Relaxed structures: I4/mcm Ta2Ni(110) on Im-3m W(110)

4 cells of Ta2Ni(110) on 12 of W(110), with [1-10] along [1-10]; the film is strained by +2.5% and −1.9% in the plane and −0.4% along its normal. The learned potential PET-MAD placed the film on the substrate, for up to three pairs of terminations. DFT then relaxed up to 6 Å on each side of the interface, with the rest of the substrate held and the rest of the film rigid, and the same atoms of each slab alone.

The interface (24 Ni, 48 Ta and 72 W atoms), relaxed in r2SCAN+rVV10:
144
Lattice="-7.295 5.1584 0 -5.4713 -7.7376 0 0 0 38.4" pbc="T T F"
W -7.294 -6.445 6.939
W -4.559 -6.445 6.939
W -10.942 -3.866 6.939
W -8.206 -3.866 6.939
W -5.47 -3.866 6.939
W -2.735 -3.866 6.939
W -9.118 -1.287 6.939
W -6.382 -1.287 6.939
W -3.647 -1.287 6.939
W -0.911 -1.287 6.939
W -7.294 1.292 6.939
W -4.559 1.292 6.939
W -5.47 -7.736 9.09
W -9.118 -5.157 9.09
W -6.382 -5.157 9.09
W -3.646 -5.157 9.09
W -10.03 -2.578 9.09
W -7.294 -2.578 9.09
W -4.558 -2.578 9.09
W -1.823 -2.578 9.09
W -8.206 0.001 9.09
W -5.47 0.001 9.09
W -2.734 0.001 9.09
W -6.382 2.58 9.09
W -4.559 -6.448 11.318
W -8.207 -3.869 11.318
W -5.471 -3.869 11.318
W -2.736 -3.869 11.318
W -9.119 -1.29 11.318
W -6.383 -1.29 11.318
W -3.648 -1.29 11.318
W -0.912 -1.29 11.318
W -7.295 1.29 11.318
W -4.559 1.29 11.318
W -1.824 1.29 11.318
W -5.471 3.869 11.318
W -6.38 -5.157 13.549
W -1.824 -2.576 13.549
W -8.206 0 13.549
W -3.649 2.58 13.549
W -5.473 -7.735 13.556
W -3.654 -5.162 13.55
W -10.027 -2.58 13.556
W -7.292 -2.569 13.55
W -4.556 -2.58 13.556
W -5.473 0.003 13.556
W -2.738 -0.007 13.55
W -6.375 2.586 13.55
W -10.949 -3.851 15.793
W -8.197 -3.851 15.767
W -5.473 -3.858 15.783
W -2.745 -3.878 15.768
W -11.845 -1.302 15.795
W -9.127 -1.286 15.782
W -6.365 -1.29 15.794
W -3.663 -1.285 15.794
W -7.282 1.305 15.766
W -4.554 1.283 15.782
W -1.83 1.278 15.767
W -8.196 3.871 15.783
W -6.409 -5.284 17.911
W -9.09 -5.026 17.909
W -1.934 -2.646 17.915
W -8.092 0.072 17.906
W -3.637 -5.11 18.017
W -7.33 -2.596 18.018
W -2.694 0.026 18.012
W -6.387 2.542 18.014
W -4.625 -2.599 18.097
W -10.026 -2.503 18.097
W -5.401 0.029 18.1
W -7.292 5.09 18.1
Ta -6.35 -4.415 20.311
Ta -6.398 -1.582 20.309
Ta -11.563 -1.159 20.309
Ta -3.605 -0.98 20.306
Ta -8.878 -0.245 20.312
Ta -3.635 1.856 20.314
Ta -8.413 2.843 20.313
Ta -5.727 3.747 20.306
Ta -3.83 -3.56 21.383
Ta -8.845 -2.907 21.393
Ta -1.151 0.347 21.392
Ta -6.157 0.997 21.396
Ni -7.73 -5.148 22.341
Ni -8.643 1.299 22.34
Ni -6.371 -3.172 22.398
Ni -11.378 -2.571 22.398
Ni -4.996 -1.28 22.398
Ni -10.055 -0.64 22.398
Ni -3.617 0.612 22.398
Ni -7.233 3.239 22.398
Ta -5.241 -5.452 23.117
Ta -2.465 -1.614 23.117
Ta -7.527 -0.947 23.118
Ta -4.749 2.893 23.119
Ta -7.713 -3.704 24.538
Ta -4.991 -2.724 24.54
Ta -10.016 -2.091 24.541
Ta -4.999 0.165 24.539
Ta -9.998 0.802 24.539
Ta -2.277 1.147 24.54
Ta -7.287 1.798 24.539
Ta -7.271 4.691 24.539
Ta -5.222 -5.471 25.903
Ta -2.487 -1.603 25.903
Ta -7.502 -0.958 25.903
Ta -4.766 2.911 25.903
Ni -7.732 -5.147 26.691
Ni -6.363 -3.213 26.691
Ni -11.379 -2.568 26.691
Ni -4.996 -1.278 26.691
Ni -10.011 -0.633 26.691
Ni -3.627 0.656 26.691
Ni -8.643 1.301 26.691
Ni -7.276 3.235 26.691
Ta -3.854 -3.535 27.454
Ta -8.87 -2.89 27.454
Ta -1.119 0.334 27.454
Ta -6.134 0.978 27.454
Ta -6.372 -4.66 28.828
Ta -6.361 -1.764 28.825
Ta -11.376 -1.119 28.825
Ta -3.636 -0.791 28.828
Ta -8.651 -0.146 28.828
Ta -3.625 2.105 28.825
Ta -8.64 2.75 28.825
Ta -5.916 3.723 28.828
Ta -3.858 -3.535 30.157
Ta -8.873 -2.89 30.157
Ta -1.122 0.334 30.157
Ta -6.137 0.978 30.157
Ni -7.732 -5.15 31.021
Ni -6.366 -3.215 31.02
Ni -11.382 -2.57 31.02
Ni -4.997 -1.281 31.021
Ni -10.012 -0.636 31.021
Ni -3.631 0.654 31.02
Ni -8.646 1.299 31.02
Ni -7.277 3.232 31.021
Ta -5.225 -5.469 31.493
Ta -2.489 -1.6 31.493
Ta -7.504 -0.955 31.493
Ta -4.769 2.913 31.493

The strained slab of I4/mcm Ta2Ni(110) alone (24 Ni and 48 Ta atoms), relaxed in r2SCAN+rVV10:
72
Lattice="-7.295 5.1584 0 -5.4713 -7.7376 0 0 0 25.6" pbc="T T F"
Ta -6.345 -4.655 7.178
Ta -6.36 -1.744 7.178
Ta -11.374 -1.099 7.179
Ta -3.61 -0.785 7.179
Ta -8.624 -0.141 7.179
Ta -3.624 2.126 7.178
Ta -8.64 2.771 7.178
Ta -5.89 3.728 7.179
Ta -3.843 -3.522 8.217
Ta -8.858 -2.878 8.217
Ta -1.108 0.347 8.217
Ta -6.123 0.991 8.217
Ni -7.719 -5.134 9.238
Ni -6.351 -3.2 9.238
Ni -11.367 -2.555 9.238
Ni -4.984 -1.265 9.238
Ni -9.999 -0.621 9.238
Ni -3.616 0.669 9.238
Ni -8.631 1.314 9.238
Ni -7.263 3.248 9.238
Ta -5.211 -5.456 9.972
Ta -2.476 -1.587 9.972
Ta -7.491 -0.943 9.972
Ta -4.756 2.926 9.972
Ta -7.709 -3.691 11.393
Ta -4.994 -2.708 11.395
Ta -10.009 -2.064 11.395
Ta -4.973 0.178 11.393
Ta -9.988 0.823 11.393
Ta -2.258 1.16 11.395
Ta -7.274 1.805 11.395
Ta -7.253 4.692 11.393
Ta -5.211 -5.458 12.769
Ta -2.475 -1.589 12.769
Ta -7.49 -0.944 12.769
Ta -4.755 2.925 12.769
Ni -7.72 -5.133 13.556
Ni -6.352 -3.199 13.556
Ni -11.367 -2.554 13.556
Ni -4.985 -1.264 13.556
Ni -10 -0.619 13.556
Ni -3.616 0.67 13.556
Ni -8.631 1.315 13.556
Ni -7.264 3.249 13.556
Ta -3.843 -3.521 14.32
Ta -8.858 -2.876 14.32
Ta -1.107 0.348 14.32
Ta -6.122 0.992 14.32
Ta -6.36 -4.646 15.694
Ta -6.349 -1.75 15.69
Ta -11.364 -1.105 15.69
Ta -3.624 -0.777 15.694
Ta -8.64 -0.132 15.694
Ta -3.613 2.119 15.69
Ta -8.629 2.764 15.69
Ta -5.904 3.737 15.694
Ta -3.846 -3.521 17.022
Ta -8.862 -2.876 17.022
Ta -1.111 0.348 17.022
Ta -6.126 0.992 17.022
Ni -7.721 -5.136 17.886
Ni -6.355 -3.201 17.886
Ni -11.37 -2.556 17.886
Ni -4.985 -1.267 17.886
Ni -10.001 -0.622 17.886
Ni -3.619 0.668 17.886
Ni -8.634 1.313 17.886
Ni -7.265 3.246 17.886
Ta -5.213 -5.455 18.358
Ta -2.477 -1.586 18.358
Ta -7.493 -0.942 18.358
Ta -4.757 2.927 18.358

The interface (24 Ni, 48 Ta and 72 W atoms), relaxed in r2SCAN+rVV10:
144
Lattice="-7.295 5.1584 0 -5.4713 -7.7376 0 0 0 38.4" pbc="T T F"
W -7.294 -6.445 7.093
W -4.559 -6.445 7.093
W -10.942 -3.866 7.093
W -8.206 -3.866 7.093
W -5.47 -3.866 7.093
W -2.735 -3.866 7.093
W -9.118 -1.287 7.093
W -6.382 -1.287 7.093
W -3.647 -1.287 7.093
W -0.911 -1.287 7.093
W -7.294 1.292 7.093
W -4.559 1.292 7.093
W -5.47 -7.736 9.244
W -9.118 -5.157 9.244
W -6.382 -5.157 9.244
W -3.646 -5.157 9.244
W -10.03 -2.578 9.244
W -7.294 -2.578 9.244
W -4.558 -2.578 9.244
W -1.823 -2.578 9.244
W -8.206 0.001 9.244
W -5.47 0.001 9.244
W -2.734 0.001 9.244
W -6.382 2.58 9.244
W -4.559 -6.448 11.472
W -8.207 -3.869 11.472
W -5.471 -3.869 11.472
W -2.736 -3.869 11.472
W -9.119 -1.29 11.472
W -6.383 -1.29 11.472
W -3.648 -1.29 11.472
W -0.912 -1.29 11.472
W -7.295 1.29 11.472
W -4.559 1.29 11.472
W -1.824 1.29 11.472
W -5.471 3.869 11.472
W -5.469 -7.733 13.701
W -6.385 -5.162 13.701
W -10.03 -2.576 13.708
W -7.299 -2.576 13.712
W -4.556 -2.576 13.701
W -1.827 -2.583 13.701
W -10.94 -0.002 13.711
W -8.21 -0.002 13.709
W -5.468 0.002 13.708
W -2.738 0.002 13.711
W -6.379 2.576 13.712
W -3.648 2.576 13.708
W -10.922 -3.865 15.922
W -8.227 -3.873 15.923
W -5.467 -3.872 15.907
W -11.837 -1.283 15.938
W -6.386 -1.27 15.923
W -3.647 -1.271 15.938
W -0.916 -1.287 15.905
W -10.031 1.27 15.939
W -7.292 1.269 15.922
W -1.842 1.283 15.939
W -9.128 -1.283 15.995
W -4.55 1.283 15.994
W -6.333 -5.102 18.058
W -7.279 -2.589 18.092
W -4.595 -2.644 18.058
W -1.784 -2.513 18.054
W -0.049 -0.059 18.054
W -6.399 2.591 18.093
W -9.07 -5.115 18.237
W -10.082 -2.623 18.233
W -5.498 -0.062 18.231
W -8.184 0.061 18.238
W -10.934 -0.007 18.346
W -2.747 0.007 18.342
Ta -5.919 -6.457 20.233
Ta -3.181 -2.604 20.233
Ta -8.412 -1.805 20.285
Ta -5.254 1.767 20.276
Ni -7.192 -4.127 20.417
Ni -5.808 -2.18 20.415
Ni -7.856 2.144 20.411
Ni -6.479 4.1 20.409
Ni -10.82 -1.547 20.658
Ni -4.209 -0.422 20.653
Ni -9.45 0.379 20.66
Ni -2.846 1.515 20.656
Ta -4.718 -4.411 21.487
Ta -9.573 -3.889 21.491
Ta -1.649 -0.778 21.478
Ta -6.828 -0.018 21.491
Ta -7.06 -2.758 22.844
Ta -6.604 2.723 22.839
Ta -7.077 -5.63 22.862
Ta -12.059 -2.143 22.862
Ta -4.356 -1.784 22.862
Ta -9.376 -1.121 22.892
Ta -4.287 1.084 22.887
Ta -9.304 1.75 22.862
Ta -4.566 -4.521 24.242
Ta -9.569 -3.887 24.248
Ta -1.803 -0.671 24.239
Ta -6.832 -0.017 24.248
Ni -7.06 -4.208 25.04
Ni -5.692 -2.274 25.04
Ni -10.707 -1.629 25.04
Ni -4.325 -0.34 25.04
Ni -9.34 0.305 25.04
Ni -2.956 1.595 25.04
Ni -7.972 2.24 25.04
Ni -6.604 4.174 25.04
Ta -5.919 -6.467 25.827
Ta -3.183 -2.598 25.827
Ta -8.198 -1.953 25.827
Ta -5.463 1.916 25.827
Ta -8.431 -4.69 27.168
Ta -5.692 -3.726 27.169
Ta -10.707 -3.081 27.169
Ta -5.696 -0.821 27.168
Ta -10.711 -0.176 27.168
Ta -2.956 0.143 27.169
Ta -7.971 0.788 27.169
Ta -7.975 3.693 27.168
Ta -5.919 -6.468 28.604
Ta -3.183 -2.599 28.604
Ta -8.198 -1.954 28.604
Ta -5.463 1.914 28.604
Ni -7.059 -4.209 29.314
Ni -5.691 -2.275 29.314
Ni -10.706 -1.631 29.314
Ni -4.324 -0.34 29.314
Ni -9.339 0.304 29.314
Ni -2.955 1.593 29.314
Ni -7.971 2.238 29.314
Ni -6.604 4.173 29.314
Ta -4.55 -4.532 30.327
Ta -9.566 -3.888 30.327
Ta -1.815 -0.664 30.327
Ta -6.83 -0.019 30.327
Ta -7.033 -5.676 31.346
Ta -7.088 -2.737 31.35
Ta -12.103 -2.093 31.35
Ta -4.297 -1.807 31.346
Ta -9.313 -1.162 31.346
Ta -4.352 1.131 31.35
Ta -9.367 1.776 31.35
Ta -6.577 2.707 31.346

The strained slab of I4/mcm Ta2Ni(110) alone (24 Ni and 48 Ta atoms), relaxed in r2SCAN+rVV10:
72
Lattice="-7.295 5.1584 0 -5.4713 -7.7376 0 0 0 25.6" pbc="T T F"
Ta -5.917 -6.466 7.167
Ta -3.182 -2.597 7.167
Ta -8.197 -1.952 7.167
Ta -5.461 1.916 7.167
Ni -7.057 -4.209 7.678
Ni -5.689 -2.275 7.678
Ni -10.704 -1.63 7.678
Ni -4.321 -0.34 7.678
Ni -9.336 0.304 7.678
Ni -2.953 1.594 7.678
Ni -7.969 2.238 7.678
Ni -6.601 4.173 7.678
Ta -4.548 -4.532 8.526
Ta -9.564 -3.887 8.526
Ta -1.813 -0.663 8.526
Ta -6.828 -0.019 8.526
Ta -7.061 -5.657 9.863
Ta -7.052 -2.762 9.863
Ta -12.067 -2.117 9.863
Ta -4.326 -1.788 9.863
Ta -9.341 -1.143 9.863
Ta -4.316 1.107 9.863
Ta -9.332 1.752 9.863
Ta -6.605 2.726 9.863
Ta -4.549 -4.531 11.267
Ta -9.565 -3.887 11.267
Ta -1.814 -0.663 11.267
Ta -6.829 -0.018 11.267
Ni -7.057 -4.209 12.048
Ni -5.688 -2.275 12.048
Ni -10.704 -1.63 12.048
Ni -4.321 -0.34 12.048
Ni -9.337 0.305 12.048
Ni -2.953 1.594 12.048
Ni -7.968 2.239 12.048
Ni -6.601 4.173 12.048
Ta -5.915 -6.467 12.835
Ta -3.18 -2.598 12.835
Ta -8.195 -1.954 12.835
Ta -5.459 1.915 12.835
Ta -8.428 -4.69 14.177
Ta -5.688 -3.726 14.178
Ta -10.704 -3.082 14.178
Ta -5.692 -0.822 14.177
Ta -10.707 -0.177 14.177
Ta -2.953 0.142 14.178
Ta -7.968 0.787 14.178
Ta -7.972 3.692 14.177
Ta -5.915 -6.469 15.613
Ta -3.18 -2.6 15.613
Ta -8.195 -1.955 15.613
Ta -5.459 1.914 15.613
Ni -7.056 -4.21 16.322
Ni -5.687 -2.276 16.322
Ni -10.703 -1.631 16.322
Ni -4.32 -0.341 16.322
Ni -9.336 0.304 16.322
Ni -2.952 1.593 16.322
Ni -7.967 2.237 16.322
Ni -6.6 4.172 16.322
Ta -4.547 -4.533 17.335
Ta -9.562 -3.888 17.335
Ta -1.811 -0.664 17.335
Ta -6.827 -0.02 17.335
Ta -7.03 -5.676 18.354
Ta -7.084 -2.738 18.358
Ta -12.1 -2.093 18.358
Ta -4.294 -1.807 18.354
Ta -9.309 -1.163 18.354
Ta -4.349 1.131 18.358
Ta -9.364 1.776 18.358
Ta -6.574 2.706 18.354

The interface (24 Ni, 48 Ta and 72 W atoms), relaxed in r2SCAN+rVV10:
144
Lattice="-7.295 5.1584 0 -5.4713 -7.7376 0 0 0 38.4" pbc="T T F"
W -7.294 -6.445 6.73
W -4.559 -6.445 6.73
W -10.942 -3.866 6.73
W -8.206 -3.866 6.73
W -5.47 -3.866 6.73
W -2.735 -3.866 6.73
W -9.118 -1.287 6.73
W -6.382 -1.287 6.73
W -3.647 -1.287 6.73
W -0.911 -1.287 6.73
W -7.294 1.292 6.73
W -4.559 1.292 6.73
W -5.47 -7.736 8.881
W -9.118 -5.157 8.881
W -6.382 -5.157 8.881
W -3.646 -5.157 8.881
W -10.03 -2.578 8.881
W -7.294 -2.578 8.881
W -4.558 -2.578 8.881
W -1.823 -2.578 8.881
W -8.206 0.001 8.881
W -5.47 0.001 8.881
W -2.734 0.001 8.881
W -6.382 2.58 8.881
W -4.559 -6.448 11.109
W -8.207 -3.869 11.109
W -5.471 -3.869 11.109
W -2.736 -3.869 11.109
W -9.119 -1.29 11.109
W -6.383 -1.29 11.109
W -3.648 -1.29 11.109
W -0.912 -1.29 11.109
W -7.295 1.29 11.109
W -4.559 1.29 11.109
W -1.824 1.29 11.109
W -5.471 3.869 11.109
W -6.385 -5.159 13.345
W -12.764 -2.579 13.343
W -10.03 -2.577 13.345
W -7.294 -2.581 13.343
W -4.56 -2.578 13.34
W -10.939 -0.002 13.34
W -8.205 -0.001 13.344
W -5.469 -0.003 13.345
W -2.734 -0.001 13.344
W -9.115 2.578 13.345
W -6.384 2.58 13.34
W -3.644 2.577 13.34
W -4.563 -6.451 15.571
W -10.932 -3.871 15.566
W -8.206 -3.865 15.571
W -5.466 -3.878 15.566
W -2.736 -3.863 15.564
W -9.117 -1.29 15.591
W -6.382 -1.292 15.586
W -3.638 -1.289 15.574
W -7.292 1.281 15.575
W -4.565 1.288 15.564
W -1.823 1.288 15.591
W -8.205 3.868 15.586
W -9.079 -5.158 17.764
W -6.38 -5.108 17.827
W -12.732 -2.585 17.776
W -10.075 -2.598 17.828
W -7.279 -2.61 17.776
W -4.552 -2.55 17.775
W -10.93 -0.038 17.765
W -8.228 0.035 17.805
W -5.438 -0.009 17.81
W -2.776 0.008 17.805
W -9.099 2.554 17.811
W -6.408 2.562 17.775
Ni -5.196 -6.064 19.775
Ni -4.085 -3.91 19.822
Ni -8.791 -3.408 19.778
Ni -2.922 -1.824 19.814
Ni -7.681 -1.308 19.812
Ni -1.329 -0.08 19.812
Ni -6.559 0.77 19.811
Ni -4.974 2.561 19.822
Ta -7.877 -5.657 20.446
Ta -5.311 -1.614 20.473
Ta -10.072 -1.012 20.451
Ta -7.55 2.948 20.477
Ta -5.422 -4.422 21.906
Ta -10.413 -3.743 21.905
Ta -2.711 -3.416 21.915
Ta -4.987 1.103 21.914
Ta -5.424 -7.293 21.988
Ta -7.708 -2.783 21.988
Ta -2.699 -0.534 21.998
Ta -7.7 0.132 21.998
Ta -7.916 -5.535 23.264
Ta -5.218 -1.644 23.269
Ta -10.196 -1.02 23.266
Ta -7.492 2.875 23.271
Ni -5.419 -5.841 24.086
Ni -4.062 -3.912 24.063
Ni -9.074 -3.273 24.086
Ni -2.699 -1.982 24.089
Ni -7.706 -1.33 24.104
Ni -1.323 -0.041 24.104
Ni -6.334 0.614 24.089
Ni -4.968 2.542 24.062
Ta -6.566 -3.587 24.87
Ta -11.582 -2.942 24.87
Ta -3.831 0.282 24.87
Ta -8.846 0.926 24.87
Ta -6.789 -6.33 26.253
Ta -4.067 -5.355 26.254
Ta -9.082 -4.71 26.254
Ta -4.053 -2.462 26.253
Ta -9.069 -1.817 26.253
Ta -1.331 -1.486 26.254
Ta -6.347 -0.842 26.254
Ta -6.333 2.052 26.253
Ta -6.565 -3.588 27.604
Ta -11.58 -2.943 27.604
Ta -3.829 0.281 27.604
Ta -8.844 0.926 27.604
Ni -5.427 -5.843 28.425
Ni -4.057 -3.91 28.424
Ni -9.072 -3.265 28.424
Ni -2.691 -1.975 28.425
Ni -7.707 -1.33 28.425
Ni -1.321 -0.041 28.424
Ni -6.337 0.604 28.424
Ni -4.971 2.539 28.425
Ta -7.935 -5.522 29.167
Ta -5.199 -1.653 29.167
Ta -10.214 -1.009 29.167
Ta -7.479 2.86 29.167
Ta -5.456 -7.273 30.569
Ta -5.395 -4.413 30.568
Ta -10.411 -3.768 30.568
Ta -2.721 -3.404 30.569
Ta -7.736 -2.76 30.569
Ta -2.66 -0.544 30.568
Ta -7.675 0.101 30.568
Ta -5 1.109 30.569
Ta -7.936 -5.517 31.712
Ta -5.201 -1.649 31.712
Ta -10.216 -1.004 31.712
Ta -7.48 2.865 31.712

The strained slab of I4/mcm Ta2Ni(110) alone (24 Ni and 48 Ta atoms), relaxed in r2SCAN+rVV10:
72
Lattice="-7.295 5.1584 0 -5.4713 -7.7376 0 0 0 25.6" pbc="T T F"
Ni -5.405 -5.858 6.863
Ni -4.037 -3.924 6.864
Ni -9.051 -3.28 6.863
Ni -2.672 -1.988 6.863
Ni -7.685 -1.343 6.862
Ni -1.301 -0.056 6.862
Ni -6.316 0.591 6.863
Ni -4.95 2.526 6.864
Ta -7.912 -5.538 7.601
Ta -5.179 -1.666 7.601
Ta -10.192 -1.024 7.6
Ta -7.459 2.846 7.601
Ta -5.415 -7.303 8.953
Ta -5.396 -4.414 8.953
Ta -10.412 -3.769 8.953
Ta -2.678 -3.435 8.953
Ta -7.694 -2.789 8.953
Ta -2.66 -0.546 8.953
Ta -7.675 0.1 8.953
Ta -4.958 1.079 8.953
Ta -7.913 -5.537 10.289
Ta -5.178 -1.667 10.289
Ta -10.192 -1.023 10.289
Ta -7.457 2.846 10.289
Ni -5.405 -5.859 11.086
Ni -4.037 -3.925 11.086
Ni -9.052 -3.28 11.086
Ni -2.67 -1.99 11.086
Ni -7.685 -1.345 11.086
Ni -1.301 -0.056 11.086
Ni -6.317 0.589 11.086
Ni -4.949 2.523 11.086
Ta -6.545 -3.602 11.87
Ta -11.56 -2.958 11.87
Ta -3.809 0.266 11.87
Ta -8.824 0.911 11.87
Ta -6.767 -6.346 13.253
Ta -4.045 -5.371 13.254
Ta -9.06 -4.726 13.254
Ta -4.031 -2.477 13.253
Ta -9.047 -1.832 13.253
Ta -1.309 -1.502 13.254
Ta -6.325 -0.857 13.254
Ta -6.311 2.037 13.253
Ta -6.543 -3.603 14.604
Ta -11.558 -2.958 14.604
Ta -3.807 0.266 14.604
Ta -8.822 0.91 14.604
Ni -5.405 -5.859 15.425
Ni -4.035 -3.925 15.424
Ni -9.05 -3.28 15.424
Ni -2.669 -1.99 15.425
Ni -7.685 -1.345 15.425
Ni -1.299 -0.056 15.424
Ni -6.315 0.588 15.424
Ni -4.949 2.524 15.425
Ta -7.913 -5.537 16.167
Ta -5.177 -1.669 16.167
Ta -10.192 -1.024 16.167
Ta -7.457 2.845 16.167
Ta -5.434 -7.288 17.569
Ta -5.373 -4.428 17.567
Ta -10.389 -3.783 17.567
Ta -2.699 -3.42 17.569
Ta -7.714 -2.775 17.569
Ta -2.638 -0.559 17.567
Ta -7.653 0.085 17.567
Ta -4.979 1.094 17.569
Ta -7.914 -5.533 18.711
Ta -5.179 -1.664 18.711
Ta -10.194 -1.019 18.711
Ta -7.458 2.85 18.711
